Relaxed structures: I4/mmm Ba2HfS4(001) on C2/c BiVO4(010)

1 cell of Ba2HfS4(001) on 1 of BiVO4(010), with [100] along [001]; the film is strained by +4.0% and +3.8% in the plane and −1.8% along its normal. The learned potential PET-MAD placed the film on the substrate, for up to three pairs of terminations. DFT then relaxed up to 6 Å on each side of the interface, with the rest of the substrate held and the rest of the film rigid, and the same atoms of each slab alone.

The interface (6 Ba, 8 Bi, 3 Hf, 32 O, 12 S and 8 V atoms), relaxed in r2SCAN+rVV10:
69
Lattice="5.1104 0 0 0.0016 5.1177 0 0 0 57.6" pbc="T T F"
O 2.017 1.145 6.582
O 0.517 3.979 6.587
V 1.276 0.001 7.524
Bi 3.841 2.563 7.558
O 5.075 0.831 8.43
O 2.606 4.291 8.41
O 2.585 1.801 9.369
O 5.09 3.321 9.362
V 1.279 2.558 10.265
Bi 3.837 5.117 10.267
O 0.594 1.327 11.211
O 1.96 3.794 11.205
O 3.12 1.288 12.313
O 4.547 3.829 12.313
Bi 1.278 0 13.23
V 3.834 2.559 13.235
O 0 1.835 14.151
O 2.557 3.282 14.151
O 2.556 0.724 15.189
O 0.001 4.394 15.189
V 3.833 0 16.105
Bi 1.278 2.559 16.11
O 4.546 1.271 17.027
O 3.121 3.847 17.027
O 1.991 1.271 18.095
O 0.566 3.847 18.095
V 1.278 0 19.017
Bi 3.834 2.559 19.012
O 0.001 0.724 19.933
O 2.556 4.394 19.933
O 2.555 1.835 20.971
O 0.001 3.282 20.971
Bi 3.833 0 21.892
V 1.278 2.559 21.887
O 0.565 1.288 22.809
O 1.992 3.83 22.809
O 3.127 1.331 23.904
O 4.553 3.805 23.894
V 3.837 2.564 24.841
Bi 1.26 5.102 24.81
O 5.066 1.754 25.767
O 2.576 3.329 25.765
O 0.032 4.276 26.638
O 2.443 0.796 26.772
V 3.839 5.072 27.485
Bi 1.293 2.501 27.704
O 4.583 1.046 28.52
O 3.196 3.916 28.524
S 1.482 2.254 30.564
Ba 3.977 4.953 30.907
Hf 1.445 2.335 33.083
S 4.01 2.337 33.094
S 1.451 4.878 33.077
Ba 4.016 4.87 35.226
S 1.458 2.312 35.588
S 4.015 4.87 38.276
Ba 1.459 2.31 38.64
S 4.016 2.311 40.794
S 1.46 4.868 40.795
Hf 4.015 4.87 40.794
Ba 1.46 2.311 42.949
S 4.014 4.871 43.311
S 1.459 2.312 45.999
Ba 4.015 4.869 46.363
S 4.017 2.31 48.521
S 1.47 4.868 48.521
Hf 1.466 2.312 48.561
Ba 4.029 4.87 50.566
S 1.447 2.307 51.036

The strained slab of I4/mmm Ba2HfS4(001) alone (6 Ba, 3 Hf and 12 S atoms), relaxed in r2SCAN+rVV10:
21
Lattice="5.1104 0 0 0.0016 5.1177 0 0 0 33.6" pbc="T T F"
S 1.424 2.298 6.554
Ba 4.073 4.833 7.002
Hf 1.477 2.283 9.037
S 4.024 2.283 9.07
S 1.484 4.846 9.069
Ba 4.019 4.848 11.23
S 1.462 2.29 11.593
S 4.018 4.849 14.281
Ba 1.463 2.289 14.645
S 4.02 2.29 16.799
S 1.464 4.846 16.8
Hf 4.019 4.849 16.798
Ba 1.463 2.289 18.953
S 4.018 4.849 19.316
S 1.462 2.29 22.004
Ba 4.019 4.848 22.368
S 4.02 2.288 24.526
S 1.474 4.847 24.526
Hf 1.469 2.29 24.566
Ba 4.032 4.848 26.57
S 1.451 2.285 27.041

The interface (6 Ba, 8 Bi, 3 Hf, 32 O, 12 S and 8 V atoms), relaxed in r2SCAN+rVV10:
69
Lattice="5.1104 0 0 0.0016 5.1177 0 0 0 57.6" pbc="T T F"
O 2.406 1.825 6.577
O 0.123 3.327 6.606
V 1.275 2.559 7.533
Bi 3.843 5.098 7.564
O 0.452 1.229 8.418
O 2.111 3.873 8.43
O 3.075 1.259 9.375
O 4.592 3.86 9.376
Bi 1.28 0.001 10.278
V 3.83 2.558 10.275
O 5.068 1.871 11.215
O 2.597 3.245 11.22
O 2.556 0.724 12.307
O 0.001 4.394 12.307
V 3.833 0 13.223
Bi 1.278 2.559 13.228
O 4.546 1.271 14.144
O 3.121 3.847 14.144
O 1.991 1.271 15.212
O 0.566 3.847 15.212
V 1.278 0 16.134
Bi 3.834 2.559 16.129
O 0.001 0.724 17.05
O 2.556 4.394 17.05
O 2.555 1.835 18.089
O 0.001 3.282 18.089
Bi 3.833 0 19.01
V 1.278 2.559 19.005
O 0.565 1.288 19.927
O 1.992 3.83 19.927
O 3.12 1.288 20.994
O 4.547 3.829 20.994
Bi 1.278 0 21.911
V 3.834 2.559 21.916
O 0 1.835 22.832
O 2.557 3.282 22.832
O 2.606 0.707 23.911
O 5.082 4.389 23.897
Bi 1.257 2.585 24.815
V 3.842 5.114 24.847
O 4.586 1.266 25.77
O 3.028 3.897 25.782
O 0.43 3.838 26.623
O 2.069 1.409 26.813
V 1.223 5.116 27.497
Bi 3.756 2.557 27.724
O 0.054 0.612 28.537
O 2.307 4.343 28.528
S 3.474 2.311 30.568
Ba 1.067 4.928 30.915
S 0.99 2.342 33.081
Hf 3.562 2.345 33.085
S 3.566 4.896 33.097
Ba 0.983 4.893 35.228
S 3.536 2.335 35.591
S 0.983 4.893 38.279
Ba 3.538 2.333 38.643
S 0.984 2.334 40.797
Hf 0.983 4.894 40.796
S 3.538 4.891 40.798
Ba 3.538 2.334 42.951
S 0.982 4.894 43.314
S 3.537 2.334 46.002
Ba 0.983 4.892 46.366
S 0.984 2.333 48.524
S 3.548 4.891 48.523
Hf 3.544 2.335 48.564
Ba 0.997 4.893 50.568
S 3.526 2.33 51.039
